Relaxed structures: P-4m2 Ga2AsP(100) [zincblende (110)] on Pnma SrZrO3(010)

3 cells of Ga2AsP(100) on 2 of SrZrO3(010), with [001] along [001]; the film is strained by +4.0% and −0.7% in the plane and −1.1% along its normal. The learned potential PET-MAD placed the film on the substrate, for up to three pairs of terminations. DFT then relaxed up to 6 Å on each side of the interface, with the rest of the substrate held and the rest of the film rigid, and the same atoms of each slab alone.

The strained slab of P-4m2 Ga2AsP(100) [zincblende (110)] alone (18 As, 36 Ga and 18 P atoms), relaxed in r2SCAN+rVV10:
72
Lattice="5.782 0 0 0 11.6516 0 0 0 35.84" pbc="T T F"
P 0.778 1.358 7.101
P 0.778 5.241 7.101
P 0.777 9.125 7.101
Ga 5.403 3.299 7.644
Ga 5.402 7.183 7.644
Ga 5.403 11.067 7.644
Ga 2.04 1.358 9.115
As 3.52 3.299 9.148
Ga 2.04 5.242 9.115
As 3.52 7.183 9.148
Ga 2.04 9.126 9.115
As 3.52 11.067 9.148
P 0.661 1.355 11.092
Ga 5.04 3.297 11.099
P 0.661 5.239 11.092
Ga 5.04 7.181 11.099
P 0.661 9.123 11.092
Ga 5.04 11.065 11.099
Ga 2.049 1.357 13.023
As 3.538 3.295 13.024
Ga 2.049 5.241 13.023
As 3.538 7.179 13.024
Ga 2.049 9.125 13.023
As 3.538 11.063 13.024
P 0.647 1.337 14.957
Ga 5.032 3.273 14.959
P 0.647 5.221 14.957
Ga 5.032 7.157 14.959
P 0.647 9.105 14.957
Ga 5.032 11.041 14.959
Ga 2.049 1.357 16.893
As 3.538 3.295 16.894
Ga 2.049 5.241 16.893
As 3.538 7.179 16.894
Ga 2.049 9.125 16.893
As 3.538 11.063 16.894
P 0.647 1.337 18.827
Ga 5.032 3.273 18.828
P 0.647 5.221 18.827
Ga 5.032 7.157 18.828
P 0.647 9.105 18.827
Ga 5.032 11.041 18.828
Ga 2.049 1.357 20.762
As 3.538 3.295 20.763
Ga 2.049 5.241 20.762
As 3.538 7.179 20.763
Ga 2.049 9.125 20.762
As 3.538 11.063 20.763
P 0.647 1.337 22.696
Ga 5.032 3.273 22.698
P 0.647 5.221 22.696
Ga 5.032 7.157 22.698
P 0.647 9.105 22.696
Ga 5.032 11.041 22.698
Ga 2.067 1.335 24.606
Ga 2.067 5.218 24.606
Ga 2.067 9.102 24.606
As 3.57 3.277 24.656
As 3.57 7.161 24.656
As 3.57 11.044 24.656
P 0.64 1.333 26.538
P 0.64 5.216 26.538
P 0.64 9.1 26.538
Ga 5.03 3.274 26.669
Ga 5.03 7.158 26.669
Ga 5.03 11.042 26.669
Ga 2.465 1.333 28.01
Ga 2.465 5.216 28.01
Ga 2.465 9.1 28.01
As 3.677 3.275 28.739
As 3.677 7.159 28.739
As 3.677 11.043 28.739

The interface (18 As, 36 Ga, 60 O, 18 P, 20 Sr and 20 Zr atoms), relaxed in r2SCAN+rVV10:
172
Lattice="5.782 0 0 0 11.6516 0 0 0 56" pbc="T T F"
O 4.189 1.306 6.84
O 4.484 4.22 6.835
O 4.189 7.132 6.84
O 4.484 10.046 6.835
Zr 5.714 0.023 7.113
Zr 2.957 2.938 7.113
Zr 5.714 5.849 7.113
Zr 2.957 8.763 7.113
O 1.35 1.535 7.335
O 1.542 4.449 7.337
O 1.35 7.361 7.335
O 1.542 10.275 7.337
Sr 2.829 0.134 8.956
Sr 0.061 3.045 8.955
Sr 2.829 5.96 8.956
Sr 0.061 8.871 8.955
O 3.302 2.832 9.066
O 5.373 5.742 9.066
O 3.302 8.658 9.066
O 5.373 11.568 9.066
O 1.225 1.672 10.793
O 1.665 4.585 10.794
O 1.225 7.497 10.793
O 1.665 10.411 10.794
Zr 2.884 2.901 11.124
Zr 0.005 5.813 11.125
Zr 2.884 8.727 11.124
Zr 0.005 11.639 11.125
O 4.118 1.238 11.423
O 4.555 4.151 11.423
O 4.118 7.064 11.423
O 4.555 9.977 11.423
O 0.42 0.107 13.161
Sr 5.746 2.735 13.161
O 2.47 3.02 13.161
Sr 2.927 5.648 13.161
O 0.42 5.933 13.161
Sr 5.746 8.561 13.161
O 2.47 8.846 13.161
Sr 2.927 11.474 13.161
O 4.118 1.238 14.899
O 4.555 4.151 14.899
O 4.118 7.064 14.899
O 4.555 9.977 14.899
Zr 0 0 15.212
Zr 2.891 2.913 15.212
Zr 0 5.826 15.212
Zr 2.891 8.739 15.212
O 1.227 1.675 15.525
O 1.664 4.588 15.525
O 1.227 7.5 15.525
O 1.664 10.413 15.525
Sr 2.855 0.178 17.263
O 3.312 2.806 17.263
Sr 0.036 3.091 17.263
O 5.361 5.718 17.263
Sr 2.855 6.004 17.263
O 3.312 8.631 17.263
Sr 0.036 8.917 17.263
O 5.361 11.544 17.263
O 1.227 1.675 19.001
O 1.664 4.588 19.001
O 1.227 7.5 19.001
O 1.664 10.413 19.001
Zr 0 0 19.314
Zr 2.891 2.913 19.314
Zr 0 5.826 19.314
Zr 2.891 8.739 19.314
O 4.118 1.238 19.626
O 4.555 4.151 19.626
O 4.118 7.064 19.626
O 4.555 9.977 19.626
Sr 5.755 8.538 21.292
O 2.428 8.87 21.295
Sr 2.918 11.492 21.337
O 0.421 0.158 21.379
Sr 5.753 2.76 21.366
O 2.496 3.038 21.387
Sr 2.93 5.634 21.376
O 0.412 5.826 21.389
O 4.203 7.101 23.034
O 4.578 9.989 22.98
O 4.104 1.183 23.106
O 4.572 4.164 23.235
Zr 0.006 5.834 23.413
Zr 2.894 8.781 23.363
Zr 5.772 11.65 23.393
Zr 2.898 2.896 23.551
O 1.317 7.422 23.569
O 1.652 10.434 23.647
O 1.184 1.657 23.786
O 1.625 4.578 23.905
Sr 5.667 8.786 25.034
Sr 0.006 3.106 25.34
O 3.318 8.661 25.272
Sr 2.915 0.091 25.407
O 3.46 2.586 25.398
Sr 2.83 6.255 25.465
O 5.318 6.207 25.635
O 5.318 11.212 25.616
Ga 5.695 6.617 27.515
Ga 5.691 10.829 27.486
P 1.088 8.712 27.649
P 1.228 1.079 27.762
P 1.282 4.736 27.766
Ga 0.062 2.913 28.46
As 4.022 6.799 29.42
As 4.02 10.65 29.404
Ga 2.477 8.726 29.514
Ga 2.536 0.883 29.694
Ga 2.543 4.917 29.724
As 3.916 2.902 29.767
Ga 5.469 10.632 31.448
Ga 5.476 6.823 31.456
P 1.142 8.728 31.51
P 1.104 0.92 31.576
Ga 5.559 2.893 31.606
P 1.095 4.875 31.585
Ga 2.521 0.963 33.461
As 4.009 2.901 33.462
Ga 2.521 4.847 33.461
As 4.009 6.785 33.462
Ga 2.521 8.731 33.461
As 4.009 10.669 33.462
P 1.118 0.943 35.395
Ga 5.504 2.879 35.396
P 1.118 4.827 35.395
Ga 5.504 6.763 35.396
P 1.118 8.71 35.395
Ga 5.504 10.647 35.396
Ga 2.521 0.963 37.33
As 4.009 2.901 37.331
Ga 2.521 4.847 37.33
As 4.009 6.785 37.331
Ga 2.521 8.731 37.33
As 4.009 10.669 37.331
P 1.118 0.943 39.264
Ga 5.504 2.879 39.265
P 1.118 4.827 39.264
Ga 5.504 6.763 39.265
P 1.118 8.71 39.264
Ga 5.504 10.647 39.265
Ga 2.521 0.963 41.199
As 4.009 2.901 41.2
Ga 2.521 4.847 41.199
As 4.009 6.785 41.2
Ga 2.521 8.731 41.199
As 4.009 10.669 41.2
P 1.118 0.943 43.133
Ga 5.504 2.879 43.135
P 1.118 4.827 43.133
Ga 5.504 6.763 43.135
P 1.118 8.71 43.133
Ga 5.504 10.647 43.135
Ga 2.538 0.94 45.043
Ga 2.538 4.824 45.043
Ga 2.538 8.708 45.043
As 4.041 2.882 45.093
As 4.041 6.766 45.093
As 4.041 10.65 45.093
P 1.112 0.938 46.975
P 1.112 4.822 46.975
P 1.112 8.706 46.975
Ga 5.501 2.88 47.106
Ga 5.501 6.764 47.106
Ga 5.501 10.648 47.106
Ga 2.937 0.938 48.447
Ga 2.937 4.822 48.447
Ga 2.937 8.706 48.447
As 4.149 2.881 49.177
As 4.149 6.765 49.177
As 4.149 10.649 49.177

The interface (18 As, 36 Ga, 60 O, 18 P, 20 Sr and 20 Zr atoms), relaxed in r2SCAN+rVV10:
172
Lattice="5.782 0 0 0 11.6516 0 0 0 56" pbc="T T F"
O 3.272 2.736 6.859
O 5.402 5.648 6.858
O 3.272 8.562 6.859
O 5.402 11.474 6.858
Sr 3.007 0.238 7.003
Sr 5.671 3.154 7.007
Sr 3.007 6.064 7.003
Sr 5.671 8.98 7.007
O 1.163 1.737 8.605
O 1.73 4.651 8.604
O 1.163 7.563 8.605
O 1.73 10.476 8.604
Zr 0.014 0.02 8.859
Zr 2.879 2.931 8.859
Zr 0.014 5.846 8.859
Zr 2.879 8.757 8.859
O 4.058 1.171 9.16
O 4.616 4.085 9.161
O 4.058 6.997 9.16
O 4.616 9.91 9.161
O 0.414 0.118 10.955
Sr 5.761 2.729 10.97
O 2.478 3.032 10.956
Sr 2.914 5.641 10.969
O 0.414 5.944 10.955
Sr 5.761 8.555 10.97
O 2.478 8.858 10.956
Sr 2.914 11.466 10.969
O 4.118 1.238 12.681
O 4.555 4.151 12.681
O 4.118 7.064 12.681
O 4.555 9.977 12.681
Zr 0 0 12.994
Zr 2.891 2.913 12.994
Zr 0 5.826 12.994
Zr 2.891 8.739 12.994
O 1.227 1.675 13.306
O 1.664 4.588 13.306
O 1.227 7.5 13.306
O 1.664 10.413 13.306
Sr 2.855 0.178 15.044
O 3.312 2.806 15.044
Sr 0.036 3.091 15.044
O 5.361 5.718 15.044
Sr 2.855 6.004 15.044
O 3.312 8.631 15.044
Sr 0.036 8.917 15.044
O 5.361 11.544 15.044
O 1.227 1.675 16.782
O 1.664 4.588 16.782
O 1.227 7.5 16.782
O 1.664 10.413 16.782
Zr 0 0 17.095
Zr 2.891 2.913 17.095
Zr 0 5.826 17.095
Zr 2.891 8.739 17.095
O 4.118 1.238 17.408
O 4.555 4.151 17.408
O 4.118 7.064 17.408
O 4.555 9.977 17.408
O 0.42 0.107 19.146
Sr 5.746 2.735 19.146
O 2.47 3.02 19.146
Sr 2.927 5.648 19.146
O 0.42 5.933 19.146
Sr 5.746 8.561 19.146
O 2.47 8.846 19.146
Sr 2.927 11.474 19.146
O 4.505 4.197 20.818
O 4.132 7.079 20.827
O 4.157 1.28 20.912
O 4.539 9.982 20.905
Zr 2.886 2.913 21.185
Zr 5.75 5.812 21.187
Zr 2.889 8.707 21.192
Zr 0.036 11.634 21.182
O 1.278 1.654 21.471
O 1.583 4.552 21.478
O 1.238 7.459 21.51
O 1.674 10.374 21.477
Sr 2.77 5.892 23.217
O 5.43 11.601 23.183
Sr 2.954 0.081 23.256
Sr 0.034 2.972 23.255
O 3.332 3.131 23.255
O 5.247 5.756 23.306
O 3.353 8.492 23.27
Sr 0.036 8.883 23.253
O 1.482 1.487 24.627
O 1.548 10.264 24.657
O 1.432 4.404 24.845
O 1.377 7.333 24.831
Zr 0.052 0.041 25.169
O 4.335 1.452 25.225
Zr 2.876 2.882 25.209
Zr 2.892 8.838 25.214
Zr 0.055 5.866 25.263
O 4.378 10.203 25.261
O 4.375 4.241 26.015
O 4.356 7.4 26.025
As 0.875 1.976 27.638
As 0.882 9.638 27.638
Ga 5.141 3.933 27.765
Ga 5.13 7.698 27.781
As 0.882 5.816 27.859
Ga 5.495 11.628 28.342
Ga 2.272 1.955 29.666
P 3.679 3.861 29.665
P 3.676 7.751 29.678
Ga 2.267 9.654 29.67
P 3.65 11.629 29.745
Ga 2.323 5.805 29.754
As 0.804 1.922 31.631
Ga 5.081 3.857 31.616
Ga 5.084 7.749 31.621
As 0.802 9.687 31.634
As 0.792 5.803 31.652
Ga 5.097 11.63 31.677
Ga 2.291 1.928 33.573
P 3.687 3.865 33.571
Ga 2.291 5.812 33.573
P 3.687 7.749 33.571
Ga 2.291 9.696 33.573
P 3.687 11.633 33.571
As 0.796 1.906 35.507
Ga 5.09 3.845 35.506
As 0.796 5.79 35.507
Ga 5.09 7.729 35.506
As 0.796 9.674 35.507
Ga 5.09 11.613 35.506
Ga 2.291 1.928 37.442
P 3.687 3.865 37.44
Ga 2.291 5.812 37.442
P 3.687 7.749 37.44
Ga 2.291 9.696 37.442
P 3.687 11.633 37.44
As 0.796 1.906 39.376
Ga 5.09 3.845 39.375
As 0.796 5.79 39.376
Ga 5.09 7.729 39.375
As 0.796 9.674 39.376
Ga 5.09 11.613 39.375
Ga 2.291 1.928 41.311
P 3.687 3.865 41.309
Ga 2.291 5.812 41.311
P 3.687 7.749 41.309
Ga 2.291 9.696 41.311
P 3.687 11.633 41.309
As 0.796 1.906 43.245
Ga 5.09 3.845 43.244
As 0.796 5.79 43.245
Ga 5.09 7.729 43.244
As 0.796 9.674 43.245
Ga 5.09 11.613 43.244
Ga 2.299 1.914 45.171
P 3.703 3.855 45.176
Ga 2.299 5.798 45.171
P 3.703 7.739 45.176
Ga 2.299 9.681 45.171
P 3.703 11.623 45.176
As 0.778 1.914 47.12
As 0.778 5.798 47.12
As 0.778 9.682 47.12
Ga 5.082 3.857 47.153
Ga 5.082 7.741 47.153
Ga 5.082 11.624 47.153
Ga 2.662 1.913 48.623
Ga 2.662 5.797 48.623
Ga 2.662 9.681 48.623
P 3.82 3.856 49.165
P 3.82 7.74 49.165
P 3.82 11.624 49.165

The strained slab of P-4m2 Ga2AsP(100) [zincblende (110)] alone (18 As, 36 Ga and 18 P atoms), relaxed in r2SCAN+rVV10:
72
Lattice="5.782 0 0 0 11.6516 0 0 0 35.84" pbc="T T F"
As 0.941 1.915 7.102
As 0.942 5.798 7.101
As 0.941 9.682 7.102
Ga 5.511 3.858 7.831
Ga 5.511 7.741 7.831
Ga 5.511 11.625 7.83
Ga 2.292 1.916 9.174
Ga 2.293 5.8 9.173
Ga 2.293 9.684 9.174
P 3.686 3.858 9.303
P 3.686 7.742 9.303
P 3.686 11.626 9.303
As 0.832 1.913 11.187
Ga 5.112 3.856 11.236
As 0.833 5.797 11.187
Ga 5.112 7.739 11.236
As 0.833 9.681 11.187
Ga 5.112 11.623 11.236
Ga 2.296 1.917 13.147
P 3.693 3.853 13.145
Ga 2.296 5.801 13.147
P 3.693 7.737 13.145
Ga 2.296 9.684 13.147
P 3.693 11.621 13.145
As 0.801 1.895 15.081
Ga 5.095 3.833 15.08
As 0.801 5.779 15.081
Ga 5.095 7.717 15.08
As 0.801 9.663 15.081
Ga 5.095 11.601 15.08
Ga 2.296 1.917 17.016
P 3.693 3.853 17.014
Ga 2.296 5.801 17.016
P 3.693 7.737 17.014
Ga 2.296 9.684 17.016
P 3.693 11.621 17.014
Ga 5.095 3.833 18.949
Ga 5.095 7.717 18.949
Ga 5.095 11.601 18.949
As 0.801 1.895 18.95
As 0.801 5.779 18.95
As 0.801 9.663 18.95
Ga 2.296 1.917 20.885
P 3.693 3.853 20.883
Ga 2.296 5.801 20.885
P 3.693 7.737 20.883
Ga 2.296 9.684 20.885
P 3.693 11.621 20.883
As 0.801 1.895 22.819
Ga 5.095 3.833 22.818
As 0.801 5.779 22.819
Ga 5.095 7.717 22.818
As 0.801 9.663 22.819
Ga 5.095 11.601 22.818
Ga 2.304 1.902 24.744
P 3.709 3.843 24.75
Ga 2.304 5.786 24.744
P 3.709 7.727 24.75
Ga 2.304 9.67 24.744
P 3.709 11.611 24.75
As 0.784 1.902 26.694
Ga 5.087 3.845 26.727
As 0.784 5.786 26.694
Ga 5.087 7.729 26.727
As 0.784 9.67 26.694
Ga 5.087 11.613 26.727
Ga 2.667 1.902 28.197
Ga 2.667 5.786 28.197
Ga 2.667 9.67 28.197
P 3.825 3.844 28.739
P 3.825 7.728 28.739
P 3.825 11.612 28.739
